Relaxed surfaces of Sr2IrO4 (P-62m)

Miller indices refer to the conventional cell with roughly a = 10.0 Å, c = 3.3 Å. A slab's termination, or an adsorbate's site, needn't be the most stable one. Unless it was free, the lattice is the bulk crystal's, which may come from another functional.

A (11-21) slab (12 Ir, 48 O and 24 Sr atoms, net moment 6.4 μB), relaxed in r2SCAN with the first 32 atoms held:
84
Lattice="10.4816 0 0 -3.6537 9.8242 0 0 0 25.7724" pbc="T T F"
Sr 7.357 5.558 10.987
Sr 2.645 8.833 10.987
O 8.361 0.477 11.395
O -2.467 8.003 11.395
Ir 6.375 9.173 11.378
Ir 5.138 2.557 11.483
Ir 0.605 5.707 11.483
Sr 9.098 2.763 11.859
Sr -0.581 9.491 11.859
O 0.7 1.008 12.028
Sr 4.131 5.943 12.009
O 5.166 0.788 12.446
Sr 2.116 3.045 12.37
O -1.062 5.117 12.446
O 6.78 3.138 12.54
O 0.578 7.449 12.54
O 4.419 3.519 13.233
O 1.758 5.368 13.233
O 6.224 5.838 13.27
O 3.302 7.869 13.27
O 6.348 9.133 13.415
Sr 7.357 0.531 13.753
Sr -2.067 7.081 13.753
Ir 0.605 0.871 14.144
O 9.419 1.999 14.161
Ir 6.196 4.079 14.25
Ir 1.663 7.229 14.25
O -1.409 9.525 14.161
Sr 4.131 1.189 14.626
Sr -0.326 4.286 14.626
O 1.758 2.53 14.795
Sr 5.189 7.465 14.776
Sr 1.648 2.372 6.906
O 2.729 0.277 7.619
O -0.693 2.656 7.617
O 3.907 2.723 7.765
O 1.191 4.611 7.765
O 4.206 6.056 8.071
Sr 6.054 4.008 8.31
Sr 1.648 7.072 8.309
O 6.804 6.394 8.686
O 3.62 8.608 8.685
Ir 3.977 0.998 8.831
Ir -0.451 4.076 8.83
Ir 5.178 7.45 8.854
Sr 8.258 1.057 8.957
Sr -1.887 8.108 8.958
Sr 2.945 4.238 9.341
O 6.364 9.156 9.314
O 8.251 3.544 9.617
O 0.445 8.969 9.617
O 5.728 1.608 9.725
O -0.49 5.929 9.725
O 3.48 1.976 10.53
O 0.639 3.949 10.53
O 5.145 4.317 10.485
O 2.253 6.326 10.485
O 5.296 7.624 10.792
Sr 3.165 4.556 15.16
O 7.785 4.669 15.298
O 1.663 8.928 15.3
O 6.147 2.328 15.369
O 0.038 6.572 15.371
O 5.447 5.129 15.997
O 2.908 6.895 15.995
O 7.322 7.488 16.056
O 4.468 9.476 16.055
O 0.575 0.826 16.239
Sr 8.37 2.249 16.502
Sr -0.807 8.628 16.502
O 3.237 1.281 16.995
Ir 1.663 2.391 16.975
O 0.073 3.479 16.992
Ir 7.29 5.636 16.998
Ir 2.743 8.798 16.998
Sr 6.301 9.066 17.462
O 2.791 4.018 17.612
Sr 5.261 2.396 17.725
Sr 0.408 5.764 17.727
O 7.081 3.934 17.933
Sr 4.105 5.917 17.852
O 1.221 8.003 17.933
O 6.674 0.383 18.127
O -1.969 6.388 18.127

A (10-10) slab (6 Ir, 24 O and 12 Sr atoms, net moment 3.7 μB), relaxed in r2SCAN:
42
Lattice="3.3302 0 0 0 9.9385 0 0 0 31.5925" pbc="T T F"
O 1.665 7.368 7.925
O 0 4.953 8.041
Sr 1.665 3.427 8.728
Ir 0 6.663 8.86
Sr 1.665 9.77 8.891
O 0 1.649 9.11
O 0 8.342 9.932
O 1.665 5.99 10.002
O 1.665 0.582 11.307
Ir 0 1.776 11.297
O 1.665 3.096 11.301
Sr 0 4.926 11.503
Sr 1.665 8.059 11.717
O 1.665 5.872 13.16
O 0 1.782 13.321
O 0 8.35 13.424
Sr 1.665 3.373 14.162
Ir 0 6.515 14.309
Sr 1.665 0.049 14.406
O 0 4.764 15.291
O 1.665 7.063 15.359
O 1.665 2.093 16.233
O 0 9.733 16.302
Sr 1.665 5.019 17.187
Ir 0 1.546 17.284
Sr 1.665 8.343 17.431
O 0 3.38 18.169
O 0 6.751 18.271
O 1.665 0.902 18.433
Sr 1.665 3.09 19.875
Sr 0 9.896 20.089
O 1.665 5.552 20.285
Ir 0 6.745 20.296
O 1.665 8.065 20.291
O 1.665 1.021 21.59
O 0 3.373 21.661
O 0 6.619 22.482
Ir 0 1.693 22.732
Sr 1.665 4.801 22.702
Sr 1.665 8.396 22.864
O 0 9.922 23.551
O 1.665 2.399 23.667

A (30-31) slab (15 Ir, 60 O and 30 Sr atoms, net moment 6.7 μB), relaxed in r2SCAN with the first 40 atoms held:
105
Lattice="9.9385 0 0 4.9693 13.1868 0 0 0 27.1453" pbc="T T F"
Ir 3.376 1.23 11.482
O 9.003 7.773 11.539
O 2.789 3.155 11.798
O 8.186 0.742 12.047
O 10.074 5.094 12.099
O 1.617 0.59 12.225
Sr 11.505 7.06 12.368
Sr 9.939 2.562 12.486
Sr 4.969 6.958 12.486
O 4.361 11.354 12.486
Sr 6.805 11.354 12.486
O 11.809 11.354 12.486
Sr 6.536 2.461 12.604
O 6.586 8.931 12.747
O 5.104 4.427 12.873
O 13.156 8.778 12.924
O 7.758 6.366 13.173
O 4.034 1.747 13.432
Ir 8.345 8.291 13.49
Sr 9.939 12.615 13.573
Ir 13.125 12.615 13.573
Ir 3.376 3.753 13.655
O 9.003 10.296 13.713
O 2.789 5.678 13.972
O 8.186 3.265 14.221
O 10.074 7.617 14.272
O 1.617 3.113 14.398
Sr 11.505 9.583 14.541
Sr 1.836 0.69 14.659
O 6.84 0.69 14.659
O 9.33 0.69 14.659
Sr 9.939 5.085 14.659
Sr 4.969 9.481 14.659
Sr 6.536 4.984 14.777
O 6.586 11.454 14.921
O 5.104 6.95 15.046
O 13.156 11.301 15.098
O 7.758 8.889 15.347
O 4.034 4.27 15.606
Ir 8.345 10.814 15.664
O 11.946 7.971 7.799
Sr 6.685 5.802 8.095
Sr 5.079 1.567 8.327
O 4.437 6.533 8.342
Sr 11.638 10.361 8.258
O 6.209 3.66 8.518
O 10.158 12.313 8.543
O 7.634 1.393 8.847
O 8.959 9.847 9.088
Sr 9.876 7.597 9.163
O 8.932 5.293 9.318
Ir 3.122 7.562 9.255
Ir 8.415 11.861 9.297
Ir 8.072 3.14 9.355
O 2.911 0.634 9.545
O 13.115 11.326 9.817
O 9.854 2.491 9.982
O 6.724 11.303 9.972
Sr 11.225 4.389 10.083
Sr 0.09 0.038 10.166
Sr 6.63 8.866 10.212
O 6.6 6.468 10.417
O 11.69 8.847 10.36
Sr 4.9 4.423 10.472
O 4.264 8.697 10.488
Sr 11.596 13.026 10.517
O 5.123 1.87 10.684
O 3.19 6.196 10.748
O 7.644 3.994 11.044
Ir 8.333 5.835 11.296
Sr 9.87 10.072 11.397
Ir 13.078 10.078 11.42
O 9.039 12.487 11.382
Ir 8.107 1.944 15.706
Sr 4.68 1.967 15.79
Ir 3.368 6.228 15.806
O 9.033 12.711 15.759
O 12.63 8.103 16.029
O 8.232 5.966 16.398
O 10.086 10.14 16.484
O 6.598 2.897 16.609
O 11.624 5.538 16.568
Sr 11.564 12.227 16.596
O 9.167 3.384 16.737
Sr 10.136 7.502 16.77
Sr 5.046 12.031 16.983
Sr 6.386 7.669 17.107
O 1.785 0.748 17.167
Sr 1.519 3.2 17.176
O 4.854 9.541 17.169
O 8.202 0.657 17.263
O 7.887 11.401 17.61
O 3.971 6.908 17.655
Ir 13.074 8.873 17.764
Ir 3.447 0.182 17.9
Ir 8.174 4.703 17.893
O 3.938 2.182 18.148
Sr 4.71 4.63 18.078
O 12.629 10.652 18.227
O 6.762 5.752 18.598
O 11.448 8.36 18.613
O 10.154 12.886 18.6
Sr 6.765 1.716 18.787
Sr 10.129 10.447 18.831
O 8.144 3.543 19.325

A (21-31) slab (15 Ir, 60 O and 30 Sr atoms, net moment 6.7 μB), relaxed in r2SCAN with the first 37 atoms held:
105
Lattice="10.4816 0 0 -2.5956 11.6789 0 0 0 26.903" pbc="T T F"
O 1.513 11.639 11.381
O 3.36 2.8 11.499
Ir 0.605 6.645 11.608
Sr 4.131 6.999 12.063
O 0.578 8.587 12.222
Ir 5.138 3.584 12.354
Sr 6.299 0.02 12.713
Sr 9.098 3.874 12.67
O -1.062 6.3 12.683
O 6.348 10.431 12.673
O 8.361 1.543 12.761
O 3.302 9.169 12.832
Ir 10.029 0.443 13.012
Sr 2.116 4.269 13.1
O 6.78 4.399 13.243
O 0.7 2.209 13.251
O 6.224 7.196 13.313
O -1.409 10.989 13.305
Sr 3.072 0.865 13.404
O 1.758 6.73 13.388
Sr 8.415 8.517 13.488
O 5.166 2.094 13.708
O 4.419 4.934 13.826
Ir 1.663 8.779 13.935
Sr 5.189 9.133 14.39
O 1.636 10.722 14.549
Ir 6.196 5.719 14.681
O 10.001 0.887 15
Sr 7.357 2.154 15.04
Sr -0.326 6.009 14.998
O -0.004 8.434 15.01
O 9.419 3.677 15.088
O 4.36 11.303 15.159
Ir 0.605 2.577 15.339
Sr 3.174 6.403 15.427
O 1.758 4.343 15.578
O 7.838 6.534 15.57
O 0.016 9.132 7.384
Sr 0.148 1.017 7.583
O 8.428 0.952 7.746
Sr 4.35 10.934 7.846
Sr 1.646 7.316 8.039
O 4.202 6.174 8.104
O 0.937 5.025 8.158
Ir 0.465 10.695 8.187
O 3.516 8.742 8.319
Sr 8.45 8.179 8.554
O 4.67 0.024 8.744
O 4.131 2.802 8.744
Ir 5.129 7.691 8.672
O 6.304 9.436 8.671
O 6.749 6.585 8.794
Sr 6.111 4.262 8.879
O -0.223 2.725 9.052
O 2.399 0.605 9.273
Ir -0.511 4.671 9.287
Sr 2.912 4.691 9.603
O -0.544 6.645 9.88
Ir 4.123 1.444 10.068
Sr 8.165 1.609 10.084
O 8.316 4.226 10.211
O 2.209 6.992 10.445
O 4.669 11.034 10.39
O 5.278 8.357 10.513
Sr 2.643 9.55 10.497
Ir 6.351 10.003 10.692
Sr 1.103 2.018 10.795
O 10.107 0.05 10.933
O 5.785 2.268 10.905
O 5.074 5.037 10.938
O 7.977 8.824 10.89
Sr -0.719 10.385 11.05
O 0.736 4.648 11.165
Sr 7.338 6.365 11.223
O 7.271 9.302 15.599
O 2.295 1.463 15.652
Sr 4.128 3.115 15.676
O 2.816 8.854 15.737
Sr -1.057 10.652 15.862
O 6.18 4.295 16.133
O 5.437 7.062 16.103
Ir 2.7 10.891 16.232
O 5.131 1.139 16.799
Ir 7.184 7.83 16.958
Sr 6.347 11.207 16.969
Sr 8.37 4.469 17.344
O 0.556 3.037 17.368
O 1.095 10.505 17.388
O 0.1 5.759 17.474
Sr 0.62 8.161 17.477
O -1.662 8.444 17.517
O 8.331 1.844 17.726
Ir 1.657 4.705 17.736
O 2.779 6.444 17.946
O 3.901 11.196 17.851
Sr 2.787 1.054 17.986
O 3.215 3.622 18.023
Sr 3.849 8.748 18.021
O 6.109 8.964 18.03
O 0.601 0.142 18.14
Ir 6.464 1.577 18.097
O 7.128 6.424 18.233
Sr 5.132 5.158 18.307
O 6.505 3.231 18.941
Sr -0.34 1.861 19.154

A (21-31) slab (15 Ir, 60 O and 30 Sr atoms, net moment 3 μB), relaxed in r2SCAN with the first 44 atoms held:
105
Lattice="10.4816 0 0 -2.5956 11.6789 0 0 0 28.7319" pbc="T T F"
Ir 1.663 4.711 12.053
Sr 4.232 8.537 12.141
O 3.302 3.579 12.346
O 2.817 6.477 12.292
O -1.585 8.668 12.284
Sr 5.189 5.134 12.445
O 3.875 10.999 12.429
O -2.141 11.465 12.354
Sr 2.645 1.107 12.529
O 7.283 6.363 12.749
O 6.535 9.203 12.867
Ir 6.375 1.369 12.976
Sr 9.9 1.723 13.431
O 6.348 3.311 13.59
Ir -2.17 9.987 13.722
O 1.636 5.155 14.041
Sr 1.791 10.277 14.038
O 4.707 1.024 14.051
Sr -1.009 6.423 14.081
O 1.054 7.946 14.129
O 9.072 3.893 14.2
Ir 2.721 6.846 14.38
Sr 5.29 10.672 14.468
O 3.875 8.612 14.619
O -0.527 10.802 14.611
O 1.513 1.92 14.681
O 4.36 5.713 14.673
O 7.528 1.454 14.756
Sr 6.247 7.269 14.772
Sr 3.703 3.241 14.856
O 8.341 8.497 15.076
O 7.593 11.337 15.194
Ir 7.433 3.503 15.303
Sr 0.477 3.857 15.758
O 7.406 5.446 15.917
Ir 1.484 0.443 16.049
Sr 5.444 0.733 16.365
O 5.766 3.158 16.378
O 2.694 7.29 16.368
Sr 0.05 8.557 16.408
O -0.351 6.028 16.527
O 2.112 10.08 16.456
Ir 3.779 8.98 16.707
Sr 8.944 1.127 16.795
O 6.051 6.879 7.838
O 4.529 4.755 8.541
Sr 5.351 8.958 8.726
Ir 6.192 5.557 9.116
Sr -0.595 5.554 9.252
O 10.051 0.893 9.523
O 4.434 11.124 9.503
Sr 7.412 1.943 9.572
O 9.292 3.448 9.641
Sr 3.182 6.309 9.727
Ir 0.498 2.437 9.975
Sr 3.938 2.896 9.976
O 1.65 4.289 9.98
O 7.868 6.439 10.048
O 7.275 9.323 10.013
O 2.139 1.354 10.108
O 2.832 8.817 10.077
Sr -1.187 10.734 10.245
O 6.272 4.063 10.398
O 5.479 7.185 10.688
Ir 2.807 10.82 10.67
O 5.353 1.158 11.211
Sr 6.207 11.171 11.181
Ir 7.269 7.851 11.418
O -0.009 5.824 11.625
O 0.996 10.514 11.571
Sr 0.775 8.08 11.743
O 0.607 3.082 11.831
Sr 8.35 4.265 11.844
O 8.047 1.72 11.873
O 3.118 1.181 16.755
O 4.916 10.681 16.789
O 2.543 4.126 16.996
Sr 7.323 9.504 17.013
O 8.559 3.569 17.079
Sr 4.849 5.381 17.085
O 5.446 7.851 17.081
O 0.754 1.845 17.529
O -1.113 10.708 17.478
Ir 8.481 5.603 17.611
O 8.424 7.57 18.13
Sr 1.527 6.094 18.216
Ir 2.586 2.736 18.379
O 6.81 5.312 18.703
O 0.678 8.2 18.721
O 3.786 9.442 18.723
O 5.911 0.523 18.812
Sr 1.348 10.554 18.891
Sr 6.215 2.967 18.953
Ir 4.882 11.134 19.018
O 3.963 3.803 19.13
Sr -0.633 3.281 19.167
O -0.775 5.76 19.24
O 8.586 1.216 19.271
O 6.489 10.131 19.269
Sr 6.185 7.631 19.506
O 2.576 1.351 19.618
Sr -1.981 11.535 19.629
Ir -0.97 7.909 19.735
O -0.671 9.631 20.373
O 8.132 7.545 20.887

A (11-20) slab (9 Ir, 36 O and 18 Sr atoms, net moment 2.2 μB), relaxed in r2SCAN with the first 21 atoms held:
63
Lattice="3.3302 0 0 0 17.214 0 0 0 28.8765" pbc="T T F"
Sr 1.665 2.713 12.669
O 0 6.828 12.72
O 0 10.386 12.72
Sr 1.665 14.501 12.669
Sr 1.665 8.607 12.939
O 1.665 0 12.973
O 1.665 4.83 13.892
O 1.665 12.384 13.892
Ir 0 0 14.29
O 0 2.013 14.32
O 0 15.201 14.32
Ir 0 5.847 14.479
Ir 0 11.367 14.479
O 1.665 6.987 15.137
O 1.665 10.227 15.137
O 1.665 0 15.464
Sr 1.665 2.869 16.072
Sr 0 8.607 16.072
Sr 1.665 14.345 16.072
O 0 4.814 16.207
O 0 12.4 16.207
O 0 15.079 7.687
Sr 1.665 16.805 7.677
Sr 1.665 5.933 7.824
Sr 1.665 10.945 7.879
O 1.665 8.468 7.998
O 0 1.127 8.351
O 1.665 3.619 8.825
O 1.665 13.132 8.986
O 0 6.428 9.306
Ir 0 8.478 9.289
O 0 10.541 9.377
Ir 0 14.259 9.431
Ir 0 2.679 9.575
O 1.665 15.466 9.999
O 1.665 1.703 10.407
O 1.665 8.476 10.49
Sr 0 17.176 10.903
O 0 3.874 11.183
Sr 1.665 5.746 11.185
Sr 1.665 11.469 11.179
O 0 13.406 11.241
Sr 1.665 5.93 17.575
Sr 1.665 11.283 17.57
O 0 1.789 17.723
O 0 15.424 17.724
Sr 1.665 0 17.873
O 1.665 8.605 17.956
O 1.665 3.788 18.893
O 1.665 13.422 18.89
O 0 6.548 19.319
Ir 0 8.608 19.314
O 0 10.666 19.311
Ir 0 2.736 19.5
Ir 0 14.471 19.498
O 1.665 1.547 20.106
O 1.665 15.66 20.107
O 1.665 8.614 20.49
Sr 1.665 5.465 20.801
Sr 1.665 11.736 20.797
Sr 0 17.212 20.966
O 0 3.75 21.167
O 0 13.454 21.163

A (11-21) slab (12 Ir, 48 O and 24 Sr atoms, net moment 5.5 μB), relaxed in r2SCAN with the first 33 atoms held:
84
Lattice="10.4816 0 0 -3.6537 9.8242 0 0 0 26.4657" pbc="T T F"
Ir 0.605 0.871 11.378
O 9.419 1.999 11.395
O -1.409 9.525 11.395
Ir 6.196 4.079 11.483
Ir 1.663 7.229 11.483
Sr 4.131 1.189 11.859
Sr -0.326 4.286 11.859
O 1.758 2.53 12.028
Sr 5.189 7.465 12.009
O 6.224 2.31 12.446
Sr 3.174 4.567 12.37
O -0.004 6.639 12.446
O 7.838 4.66 12.54
O 1.636 8.971 12.54
O 5.477 5.042 13.233
O 2.817 6.891 13.233
O 7.283 7.361 13.27
O 4.36 9.392 13.27
O 0.578 0.831 13.415
Sr 8.415 2.054 13.753
Sr -1.009 8.603 13.753
Ir 1.663 2.393 14.144
O 3.302 1.224 14.161
O -0.004 3.522 14.161
Ir 7.254 5.601 14.25
Ir 2.721 8.752 14.25
Sr 5.189 2.711 14.626
Sr 0.733 5.808 14.626
O 2.817 4.053 14.795
Sr 6.247 8.988 14.776
Sr 4.232 6.089 15.137
O 7.283 3.833 15.212
O 1.054 8.162 15.212
O 5.437 4.049 7.679
O 2.025 6.348 7.833
O 0.559 3.901 8.026
O 5.31 7.58 8.07
Sr 2.835 8.682 8.227
Sr 7.262 5.605 8.278
Ir 5.399 2.37 8.469
Ir 0.524 5.699 8.736
O -2.584 7.862 8.749
O 8.355 0.294 8.766
Sr 9.158 2.554 8.896
Ir 6.281 8.97 8.853
Sr -0.753 9.304 8.972
Sr 4.052 5.656 9.068
O 0.695 0.879 9.287
O 5.142 0.678 9.394
Sr 2.172 2.93 9.444
O -1.158 5.137 9.597
O 0.509 7.496 9.822
O 6.898 3.138 9.907
O 3.292 7.776 10.449
O 6.162 5.795 10.475
O 1.773 5.38 10.625
O 4.348 3.604 10.673
O 6.38 9.157 10.796
Sr 7.319 0.548 11.018
Sr -2.058 7.026 11.07
O 6.317 0.622 15.253
O -1.529 6.201 15.299
O 6.498 6.528 15.929
O 3.976 8.464 15.913
O -2.189 8.925 15.933
O 9.155 1.188 16.084
O 1.641 2.284 16.232
Sr 3.893 0.269 16.543
Sr -1.039 3.719 16.493
Ir 7.407 0.588 16.932
O 4.316 2.805 16.971
Ir 2.723 3.856 16.971
O 1.144 4.93 17.001
Ir -2.326 7.229 16.965
Sr 0.591 0.572 17.608
Sr 6.226 4.245 17.604
O 3.852 5.487 17.573
Sr 1.233 7.223 17.775
O 8.225 5.583 17.866
O -0.822 8.145 17.907
O 2.385 9.362 17.902
O 7.529 2.082 17.967
Sr 4.647 7.715 18.107
O 6.918 8.175 18.202

A (20-21) slab (12 Ir, 48 O and 24 Sr atoms, net moment 4 μB), relaxed in r2SCAN with the first 31 atoms held:
84
Lattice="9.9385 0 0 4.9693 10.8831 0 0 0 25.9479" pbc="T T F"
Sr 4.969 0.788 11.098
Ir 8.345 8.297 11.604
O 7.758 0.07 11.654
O 6.586 2.669 11.748
O 3.217 2.484 11.892
O 4.361 5.095 11.976
Sr 6.805 5.095 11.976
O 11.809 5.095 11.976
O 13.156 7.707 12.061
O 6.586 7.521 12.204
Ir 8.345 1.893 12.348
O 7.758 10.12 12.299
Sr 11.505 9.279 12.949
Sr 4.969 9.402 12.854
O 10.074 1.077 12.98
O 9.003 3.814 12.967
Ir 3.187 6.114 13.293
Sr 9.939 6.114 13.293
O 5.104 0.269 13.606
Sr 1.567 2.949 13.637
O 9.003 8.414 13.619
Sr 4.969 2.826 13.732
Ir 8.345 10.335 14.238
O 7.758 2.108 14.287
O 6.586 4.707 14.382
O 3.217 4.522 14.525
O 4.361 7.133 14.61
Sr 6.805 7.133 14.61
O 11.809 7.133 14.61
O 13.156 9.745 14.695
O 6.586 9.559 14.838
O 3.318 0.078 7.599
Sr 10.141 2.509 7.756
O 9.365 0.306 8.034
Sr 6.295 9.621 8.205
O 9.841 7.095 8.302
O 8.813 4.365 8.438
Sr 10.291 9.585 8.419
Ir 3.155 1.64 8.524
Ir 8.27 6.294 8.933
O 6.601 0.643 9.109
Sr 6.724 3.034 9.149
O 12.709 9.064 9.235
O 4.285 2.936 9.467
O 1.897 2.98 9.473
O 3.196 5.561 9.518
O 6.627 5.522 9.552
O 7.638 8.145 9.641
Ir 13.355 10.787 9.703
Sr 11.49 7.139 10.196
O 9.01 1.79 10.329
Sr 4.914 7.221 10.299
O 5.147 9.841 10.285
Sr 9.905 4.103 10.602
Ir 3.162 4.073 10.703
O 10.05 9.118 10.863
Sr 1.454 0.871 10.992
O 9.012 6.437 11.085
O 2.829 1.24 14.812
Ir 8.328 3.931 14.938
O 8.998 5.82 15.336
Sr 9.74 0.619 15.463
O 10.069 3.187 15.676
Sr 6.455 0.365 15.84
Ir 13.133 8.136 15.893
Sr 9.628 8.118 16.095
O 5.074 2.418 16.29
Sr 4.762 4.936 16.257
O 8.886 10.53 16.264
Sr 11.315 5.127 16.526
Ir 3.248 1.629 16.713
O 7.533 4.161 16.804
O 4.569 8.92 16.83
O 11.673 8.93 16.78
O 3.182 6.59 17.003
O 1.499 0.878 17.309
Sr 6.738 9.477 17.405
O 8.031 1.337 17.549
O 2.83 3.24 17.526
O 7.709 7.262 17.595
Ir 8.218 5.499 17.892
Sr 10.004 2.506 18.118
Sr 6.383 2.623 18.279
O 9.736 4.902 18.714
